Relaxed crystal structures

Sr2CuGa (R3m), relaxed in r2SCAN:
{"group": "R3m", "cell": {"a": 4.393, "c": 23.97}, "sites": [["Sr", "3a", 0, 0, 0], ["Sr", "3a", 0, 0, 0.1683], ["Cu", "3a", 0, 0, 0.4173], ["Ga", "3a", 0, 0, 0.7508]]}

Sr2CuGa (Amm2), relaxed in r2SCAN:
{"group": "Amm2", "cell": {"a": 4.436, "b": 4.939, "c": 10.847}, "sites": [["Sr", "2a", 0, 0, 0.138], ["Sr", "2b", 0.5, 0, 0.8465], ["Cu", "2a", 0, 0, 0.4471], ["Ga", "2b", 0.5, 0, 0.5371]]}

GaSn2Bi (R3m), relaxed in r2SCAN:
{"group": "R3m", "cell": {"a": 4.581, "c": 22.355}, "sites": [["Ga", "3a", 0, 0, 0], ["Sn", "3a", 0, 0, 0.119], ["Sn", "3a", 0, 0, 0.4961], ["Bi", "3a", 0, 0, 0.6271]]}

V2NiGa (Immm), relaxed in r2SCAN:
{"group": "Immm", "cell": {"a": 3.273, "b": 3.802, "c": 8.237}, "sites": [["V", "4i", 0, 0, 0.2457], ["Ni", "2b", 0, 0.5, 0.5], ["Ga", "2d", 0.5, 0, 0.5]]}
